Relaxed crystal structures

RbCuPdSe5 (P21/m), relaxed in r2SCAN+rVV10:
{"group": "P2_1/m", "cell": {"a": 6.261, "b": 7.274, "c": 9.008, "beta": 102.54}, "sites": [["Rb", "2e", 0.2396, 0.25, 0.4494], ["Cu", "2e", 0.3901, 0.25, 0.8917], ["Pd", "2a", 0, 0, 0], ["Se", "2e", 0.5354, 0.25, 0.1569], ["Se", "2e", 0.771, 0.25, 0.863], ["Se", "2e", 0.7873, 0.25, 0.6047], ["Se", "4f", 0.1913, 0.5099, 0.7867]]}

Rb2PdSe6 (P42/m), relaxed in r2SCAN+rVV10:
{"group": "P4_2/m", "cell": {"a": 8.25, "c": 7.695}, "sites": [["Pd", "2e", 0, 0, 0.25], ["Se", "8k", 0.221, 0.2007, 0.2502], ["Se", "4j", 0.1618, 0.3592, 0], ["Rb", "2d", 0, 0.5, 0.5], ["Rb", "2f", 0.5, 0.5, 0.25]]}

Rb2PdSe6 (P-4), relaxed in r2SCAN+rVV10:
{"group": "P-4", "cell": {"a": 8.425, "c": 7.655}, "sites": [["Pd", "1a", 0, 0, 0], ["Pd", "1b", 0, 0, 0.5], ["Se", "4h", 0.2507, 0.1322, 0.0704], ["Se", "4h", -0.0299, 0.2829, 0.4404], ["Se", "4h", 0.178, 0.3546, 0.2415], ["Rb", "4h", 0.6028, 0.2275, 0.2612]]}

RbKPdSe6 (P42/m), relaxed in r2SCAN+rVV10:
{"group": "P4_2/m", "cell": {"a": 8.118, "c": 7.7}, "sites": [["Pd", "2e", 0, 0, 0.25], ["Se", "8k", 0.2259, 0.2031, 0.2514], ["Se", "4j", 0.1706, 0.3646, 0], ["Rb", "2d", 0, 0.5, 0.5], ["K", "2f", 0.5, 0.5, 0.25]]}

Ba3PdSe5 (P21/m), relaxed in r2SCAN+rVV10:
{"group": "P2_1/m", "cell": {"a": 10.781, "b": 6.231, "c": 9.751, "beta": 121.8}, "sites": [["Pd", "2a", 0, 0, 0], ["Se", "2e", 0.1893, 0.25, 0.0178], ["Se", "2e", -0.0126, 0.25, 0.1958], ["Se", "2e", 0.6769, 0.25, 0.6567], ["Se", "4f", 0.294, 0.0571, 0.7059], ["Ba", "2e", 0.3373, 0.25, 0.409], ["Ba", "2e", 0.9658, 0.25, 0.6418], ["Ba", "2e", 0.6476, 0.25, -0.0425]]}

Ra3PdSe5 (P21/m), relaxed in r2SCAN+rVV10:
{"group": "P2_1/m", "cell": {"a": 11.062, "b": 6.351, "c": 9.967, "beta": 121.43}, "sites": [["Pd", "2a", 0, 0, 0], ["Se", "2e", 0.1818, 0.25, 0.0149], ["Se", "2e", -0.0118, 0.25, 0.1897], ["Se", "2e", 0.678, 0.25, 0.6599], ["Se", "4f", 0.2927, 0.0606, 0.7062], ["Ra", "2e", 0.3384, 0.25, 0.4086], ["Ra", "2e", 0.9629, 0.25, 0.6395], ["Ra", "2e", 0.6487, 0.25, -0.0386]]}

K4PdSe4 (Ama2), relaxed in r2SCAN+rVV10:
{"group": "Ama2", "cell": {"a": 6.21, "b": 20.429, "c": 9.602}, "sites": [["Pd", "4a", 0, 0, 0], ["Se", "4b", 0.25, 0.0435, 0.1781], ["Se", "4b", 0.25, 0.0494, 0.8201], ["Se", "8c", 0.0558, 0.2446, 0.2925], ["K", "4b", 0.25, 0.178, 1.0137], ["K", "4b", 0.25, 0.1694, 0.5665], ["K", "4b", 0.25, 0.8923, 0.241], ["K", "4b", 0.25, 0.8961, 0.7827]]}

Rb2PdSe2S4 (P42/m), relaxed in r2SCAN+rVV10:
{"group": "P4_2/m", "cell": {"a": 7.965, "c": 7.544}, "sites": [["Pd", "2e", 0, 0, 0.25], ["S", "8k", 0.2154, 0.2015, 0.2403], ["Se", "4j", 0.1561, 0.3533, 0], ["Rb", "2d", 0, 0.5, 0.5], ["Rb", "2f", 0.5, 0.5, 0.25]]}

Rb2PdSe2S4 (P42/m), relaxed in PBEsol:
{"group": "P4_2/m", "cell": {"a": 7.892, "c": 7.673}, "sites": [["Pd", "2e", 0, 0, 0.25], ["S", "8k", 0.2145, 0.2016, 0.2373], ["Se", "4j", 0.153, 0.3545, 0], ["Rb", "2d", 0, 0.5, 0.5], ["Rb", "2f", 0.5, 0.5, 0.25]]}

Rb2PdS6 (P42/m), relaxed in r2SCAN+rVV10:
{"group": "P4_2/m", "cell": {"a": 7.942, "c": 7.21}, "sites": [["Pd", "2e", 0, 0, 0.25], ["S", "8k", 0.2129, 0.206, 0.2365], ["S", "4j", 0.1575, 0.3455, 0], ["Rb", "2d", 0, 0.5, 0.5], ["Rb", "2f", 0.5, 0.5, 0.25]]}

Rb2PdSe4S2 (P42/m), relaxed in r2SCAN+rVV10:
{"group": "P4_2/m", "cell": {"a": 8.23, "c": 7.427}, "sites": [["Pd", "2e", 0, 0, 0.25], ["Se", "8k", 0.2195, 0.2039, 0.2465], ["S", "4j", 0.1646, 0.3512, 0], ["Rb", "2d", 0, 0.5, 0.5], ["Rb", "2f", 0.5, 0.5, 0.25]]}

Rb2PdSe3S3 (Pm), relaxed in r2SCAN+rVV10:
{"group": "Pm", "cell": {"a": 8.088, "b": 7.509, "c": 8.084, "beta": 89.97}, "sites": [["Pd", "2c", 0, 0.2502, 0], ["Se", "2c", 0.2206, 0.2571, 0.2103], ["Se", "1a", 0.1565, 0, 0.3693], ["S", "2c", 0.787, 0.2271, 0.8031], ["S", "1a", 0.8388, 0, 0.6651], ["Se", "2c", 0.793, 0.2436, 0.2239], ["Se", "1b", 0.6316, 0.5, 0.1642], ["S", "2c", 0.1996, 0.2722, 0.7895], ["S", "1b", 0.336, 0.5, 0.8437], ["Rb", "1a", 0.4903, 0, 0.9961], ["Rb", "1b", -0.0123, 0.5, 0.514], ["Rb", "2c", 0.5005, 0.2501, 0.52]]}
